Relaxed surfaces of BeGe3ZrHfSe (P4/nmm)

Miller indices refer to the conventional cell with roughly a = 3.7 Å, c = 17.3 Å. A slab's termination, or an adsorbate's site, needn't be the most stable one. Unless it was free, the lattice is the bulk crystal's, which may come from another functional.

A (001) slab (2 Be, 6 Ge, 2 Hf, 2 Se and 2 Zr atoms), relaxed in r2SCAN:
14
Lattice="3.7221 0 0 0 3.7221 0 0 0 30.2758" pbc="T T F"
Se 2.792 2.792 7.375
Hf 0.931 0.931 8.47
Ge 2.792 0.931 10.594
Ge 0.931 2.792 10.594
Zr 2.792 2.792 12.794
Ge 0.931 0.931 13.684
Be 2.792 0.931 15.138
Be 0.931 2.792 15.138
Ge 2.792 2.792 16.592
Zr 0.931 0.931 17.482
Ge 2.792 0.931 19.682
Ge 0.931 2.792 19.682
Hf 2.792 2.792 21.806
Se 0.931 0.931 22.901

A (113) slab (10 Be, 30 Ge, 10 Hf, 10 Se and 10 Zr atoms), relaxed in r2SCAN:
70
Lattice="5.2638 0 0 2.6319 18.9737 0 0 0 26.1992" pbc="T T F"
Ge 5.264 18.58 7.584
Ge 1.323 2.987 7.722
Ge 3.941 2.987 7.722
Se 2.632 6.325 7.777
Hf 5.264 5.448 7.917
Zr 5.264 0.352 8.149
Be 4.025 16.799 8.391
Be 6.503 16.799 8.391
Ge 5.264 14.833 8.551
Se 5.264 8.18 8.654
Ge 3.937 11.542 8.687
Ge 6.591 11.542 8.687
Zr 2.632 14.09 8.715
Hf 2.632 8.965 9.191
Hf 2.632 4.408 9.946
Ge 1.309 1.92 10.138
Ge 3.955 1.92 10.138
Ge 2.632 17.429 10.107
Se 5.264 5.283 10.453
Zr 5.264 18.326 10.502
Be 4.087 15.664 10.602
Be 6.441 15.664 10.602
Zr 5.264 13.061 10.91
Se 2.632 7.089 11.114
Ge 3.947 10.517 11.143
Ge 6.58 10.517 11.143
Ge 2.632 13.894 11.327
Hf 5.264 7.975 11.492
Hf 5.264 3.298 12.329
Ge 5.264 16.455 12.491
Ge 1.316 0.799 12.606
Ge 3.948 0.799 12.606
Se 2.632 4.199 12.683
Zr 2.632 17.224 12.906
Be 3.993 14.593 13.1
Be 6.535 14.593 13.1
Zr 2.632 11.962 13.293
Se 5.264 6.012 13.516
Ge 1.316 9.413 13.593
Ge 3.948 9.413 13.593
Ge 5.264 12.731 13.708
Hf 2.632 6.914 13.87
Hf 2.632 2.237 14.707
Ge 2.632 15.291 14.872
Se 5.264 3.123 15.085
Ge 3.947 18.669 15.056
Ge 6.58 18.669 15.056
Zr 5.264 16.124 15.289
Be 4.087 13.522 15.597
Be 6.441 13.522 15.597
Se 2.632 4.929 15.746
Zr 5.264 10.859 15.697
Ge 1.323 8.291 16.061
Ge 3.941 8.291 16.061
Ge 2.632 11.757 16.092
Hf 5.264 5.804 16.253
Hf 5.264 1.247 17.008
Se 2.632 2.032 17.545
Zr 2.632 15.095 17.484
Ge 3.937 17.644 17.512
Ge 6.591 17.644 17.512
Ge 5.264 14.352 17.648
Be 4.025 12.386 17.809
Be 6.503 12.386 17.809
Zr 2.632 9.86 18.05
Hf 2.632 4.764 18.282
Se 5.264 3.887 18.422
Ge 1.309 7.225 18.477
Ge 3.955 7.225 18.477
Ge 5.264 10.606 18.615

A (102) slab (8 Be, 24 Ge, 8 Hf, 8 Se and 8 Zr atoms), relaxed in r2SCAN:
56
Lattice="3.7221 0 0 0 18.7903 0 0 0 28.1097" pbc="T T F"
Ge 2.792 13.739 7.541
Se 2.792 4.509 7.697
Ge 2.792 9.583 7.839
Ge 2.792 0.773 7.971
Be 0.931 14.645 8.271
Zr 0.931 11.84 8.795
Hf 0.931 2.941 9.001
Zr 2.792 16.781 8.99
Hf 2.792 6.974 9.064
Ge 0.931 9.064 9.525
Ge 0.931 0.146 9.619
Be 2.792 13.971 9.853
Se 0.931 5.469 10.323
Ge 0.931 15.431 10.436
Ge 2.792 11.83 10.814
Se 2.792 2.956 11.094
Be 0.931 13.238 11.41
Ge 2.792 8.367 11.461
Ge 2.792 18.151 11.481
Zr 0.931 10.383 12.309
Hf 0.931 1.33 12.375
Hf 2.792 5.641 12.366
Zr 2.792 15.391 12.413
Ge 0.931 7.645 13.145
Be 2.792 12.508 13.124
Ge 0.931 17.434 13.196
Se 0.931 4.023 13.648
Ge 0.931 13.796 13.72
Ge 2.792 10.513 14.389
Se 2.792 1.496 14.462
Ge 2.792 6.876 14.913
Be 0.931 11.801 14.986
Ge 2.792 16.665 14.965
Hf 2.792 4.189 15.734
Zr 0.931 8.919 15.697
Hf 0.931 18.669 15.743
Zr 2.792 13.927 15.801
Ge 0.931 6.158 16.629
Ge 0.931 15.942 16.649
Be 2.792 11.072 16.699
Se 0.931 2.563 17.016
Ge 0.931 12.479 17.296
Ge 2.792 8.878 17.674
Se 2.792 0.05 17.787
Be 0.931 10.339 18.257
Ge 2.792 5.373 18.491
Ge 2.792 15.246 18.585
Hf 0.931 17.335 19.045
Hf 2.792 2.578 19.109
Zr 0.931 7.529 19.119
Zr 2.792 12.469 19.314
Be 2.792 9.665 19.839
Ge 0.931 4.746 20.139
Ge 0.931 14.726 20.271
Se 0.931 1.01 20.413
Ge 0.931 10.57 20.569

A (112) slab (10 Be, 30 Ge, 10 Hf, 10 Se and 10 Zr atoms), relaxed in r2SCAN with the first 23 atoms held:
70
Lattice="5.2638 0 0 0 18.0379 0 0 0 27.0094" pbc="T T F"
Zr 0 17.583 11.38
Be 1.316 14.966 11.957
Be 3.948 14.966 11.957
Zr 0 12.349 12.535
Hf 2.632 3.694 12.646
Ge 2.632 13.195 12.793
Se 0 4.617 12.928
Ge 1.316 9.867 13.153
Ge 3.948 9.867 13.153
Ge 1.316 1.259 13.279
Ge 3.948 1.259 13.279
Se 2.632 6.508 13.504
Ge 0 15.968 13.639
Hf 0 7.432 13.786
Zr 2.632 16.815 13.897
Be 1.316 14.198 14.475
Be 3.948 14.198 14.475
Zr 2.632 11.581 15.052
Hf 0 2.926 15.163
Ge 0 12.427 15.31
Se 2.632 3.849 15.445
Ge 1.316 9.099 15.671
Ge 3.948 9.099 15.671
Zr 0 13.974 7.732
Ge 2.632 14.829 7.664
Se 0 6.102 7.771
Hf 2.632 5.245 8.013
Ge 1.313 11.415 8.01
Ge 3.95 11.415 8.01
Ge 1.312 2.78 8.121
Ge 3.952 2.78 8.121
Se 2.632 8.054 8.391
Ge 0 17.443 8.379
Hf 0 8.906 8.828
Zr 2.632 0.216 8.901
Be 1.3 15.75 9.423
Be 3.964 15.75 9.423
Zr 2.632 13.168 10.055
Hf 0 4.482 10.164
Ge 0 13.951 10.326
Se 2.632 5.401 10.546
Ge 1.319 10.664 10.561
Ge 3.945 10.664 10.561
Ge 1.317 2.029 10.662
Ge 3.947 2.029 10.662
Se 0 7.277 10.989
Ge 2.632 16.718 11.119
Hf 2.632 8.194 11.234
Ge 1.314 0.476 15.873
Ge 3.95 0.476 15.873
Se 0 5.721 15.881
Ge 2.632 15.211 16.111
Hf 2.632 6.66 16.24
Zr 0 16.033 16.41
Be 1.365 13.426 16.984
Be 3.899 13.426 16.984
Zr 0 10.85 17.497
Hf 2.632 2.273 17.596
Se 0 3.115 18.02
Ge 2.632 11.399 17.977
Ge 1.322 8.352 18.25
Ge 3.941 8.352 18.25
Hf 0 5.904 18.418
Ge 1.317 17.848 18.446
Ge 3.947 17.848 18.446
Se 2.632 5.059 18.666
Zr 2.632 15.314 18.712
Ge 0 14.43 18.865
Be 1.568 12.916 19.221
Be 3.695 12.916 19.221

A (112) slab (10 Be, 30 Ge, 10 Hf, 10 Se and 10 Zr atoms), relaxed in r2SCAN with the first 27 atoms held:
70
Lattice="5.2638 0 0 0 18.0379 0 0 0 27.734" pbc="T T F"
Hf 2.632 5.23 11.541
Ge 2.632 14.732 11.689
Se 0 6.153 11.823
Ge 1.316 11.403 12.049
Ge 3.948 11.403 12.049
Ge 1.316 2.795 12.174
Ge 3.948 2.795 12.174
Se 2.632 8.044 12.4
Ge 0 17.504 12.535
Hf 0 8.968 12.682
Zr 2.632 0.313 12.793
Be 1.316 15.734 13.37
Be 3.948 15.734 13.37
Zr 2.632 13.117 13.948
Hf 0 4.462 14.059
Ge 0 13.964 14.206
Se 2.632 5.385 14.341
Ge 1.316 10.635 14.566
Ge 3.948 10.635 14.566
Ge 1.316 2.027 14.692
Ge 3.948 2.027 14.692
Se 0 7.276 14.918
Ge 2.632 16.736 15.052
Hf 2.632 8.2 15.199
Zr 0 17.583 15.31
Be 1.316 14.966 15.888
Be 3.948 14.966 15.888
Ge 0 0.94 7.4
Zr 2.632 1.635 7.951
Be 1.197 17.298 8.427
Be 4.067 17.298 8.427
Ge 0 15.351 8.863
Se 2.632 6.896 9.124
Zr 2.632 14.619 9.088
Hf 0 6.02 9.319
Ge 1.329 12.113 9.444
Ge 3.935 12.113 9.444
Ge 1.324 3.595 9.5
Ge 3.939 3.595 9.5
Se 0 8.817 9.805
Ge 2.632 0.063 10.049
Zr 0 1.067 10.337
Hf 2.632 9.648 10.256
Be 1.167 16.434 10.772
Be 4.097 16.434 10.772
Zr 0 13.9 11.432
Zr 0 12.374 16.459
Hf 2.632 3.723 16.585
Se 0 4.634 16.845
Ge 2.632 13.279 16.753
Ge 1.317 1.254 17.236
Ge 3.947 1.254 17.236
Ge 1.321 9.863 17.168
Ge 3.943 9.863 17.168
Se 2.632 6.491 17.293
Hf 0 7.423 17.675
Zr 2.632 16.775 17.758
Ge 0 16.02 17.916
Be 1.23 14.129 18.373
Be 4.034 14.129 18.373
Zr 2.632 11.664 18.935
Hf 0 3.014 18.98
Se 2.632 3.857 19.437
Ge 0 12.456 19.389
Ge 1.323 0.482 19.676
Ge 3.94 0.482 19.676
Ge 1.305 9.115 19.698
Ge 3.959 9.115 19.698
Hf 2.632 6.653 19.827
Se 0 5.798 20.07

A (214) slab (14 Be, 42 Ge, 14 Hf, 14 Se and 14 Zr atoms), relaxed in r2SCAN with the first 41 atoms held:
98
Lattice="8.3228 0 0 3.3291 18.493 0 0 0 26.3923" pbc="T T F"
Se 7.907 10.572 10.962
Se 10.403 12.716 11.026
Ge 6.242 0.895 11.128
Zr 2.913 5.025 11.318
Ge 9.571 7.37 11.305
Be 4.578 2.547 11.382
Hf 4.578 13.916 11.455
Ge 11.236 16.217 11.46
Ge 3.745 7.67 12.082
Hf 2.081 9.97 12.086
Zr 0.416 0.369 12.223
Be 7.074 2.847 12.159
Ge 5.41 16.516 12.236
Ge 5.41 4.499 12.413
Se 4.578 11.171 12.515
Se 7.074 13.315 12.579
Ge 2.913 1.495 12.681
Be 1.248 3.146 12.935
Zr 7.907 5.624 12.871
Ge 6.242 7.97 12.858
Hf 9.571 14.516 13.008
Ge 7.907 16.816 13.013
Ge 8.739 8.269 13.634
Hf 7.074 10.57 13.639
Be 3.745 3.446 13.712
Zr 5.41 0.968 13.776
Ge 10.403 17.116 13.789
Ge 2.081 5.098 13.966
Se 9.571 11.77 14.068
Se 3.745 13.914 14.132
Ge 7.907 2.094 14.234
Zr 4.578 6.224 14.424
Ge 2.913 8.569 14.411
Be 6.242 3.746 14.488
Hf 6.242 15.115 14.561
Ge 4.578 17.415 14.565
Ge 5.41 8.869 15.187
Hf 3.745 11.169 15.192
Zr 2.081 1.567 15.329
Be 8.739 4.045 15.265
Ge 7.074 17.715 15.342
Be 0.658 1.283 7.949
Se 8.814 11.555 7.873
Ge 7.043 2.187 7.95
Ge 8.006 6.398 8.069
Ge 9.628 15.134 8.239
Zr 1.077 3.815 8.415
Be 2.752 1.433 8.559
Hf 2.788 12.678 8.631
Ge 2.076 6.497 8.943
Be 5.156 1.57 9.071
Hf 8.905 8.899 9.118
Ge 3.713 15.331 9.08
Ge 3.696 3.345 9.163
Zr 10.417 17.787 9.152
Se 5.406 12.168 9.31
Se 3.022 9.952 9.368
Ge 4.724 18.354 9.479
Ge 4.583 6.819 9.636
Zr 6.256 4.389 9.796
Ge 6.233 15.633 9.776
Hf 7.9 13.282 9.903
Be 8.1 1.89 10.008
Ge 7.075 7.099 10.385
Be 2.029 2.241 10.616
Hf 5.362 9.429 10.617
Ge 8.752 15.914 10.569
Zr 7.1 18.276 10.698
Ge 8.729 3.953 10.908
Ge 7.088 5.749 15.422
Se 6.296 12.37 15.484
Ge 4.585 2.583 15.731
Se 8.779 14.488 15.679
Be 2.951 4.305 15.971
Zr 1.281 6.727 16.037
Hf 2.976 15.653 16.029
Ge 7.916 9.158 16.062
Ge 9.572 17.964 16.265
Be 5.45 4.56 16.537
Hf 8.774 11.788 16.715
Zr 7.02 2.146 16.807
Ge 2.103 9.391 16.89
Ge 3.751 18.282 17.003
Ge 3.811 6.065 17.327
Se 2.944 12.912 17.329
Se 5.32 15.126 17.26
Be 7.674 4.864 17.441
Ge 1.211 3.561 17.506
Zr 6.235 7.329 17.453
Ge 4.616 9.738 17.509
Hf 7.75 16.194 17.521
Ge 2.924 0.114 17.706
Hf 5.579 12.402 17.911
Zr 3.821 2.832 18.187
Ge 6.988 9.962 18.394
Ge 5.307 0.267 18.564
Se 7.856 13.529 18.727
Ge 5.761 4.717 18.822
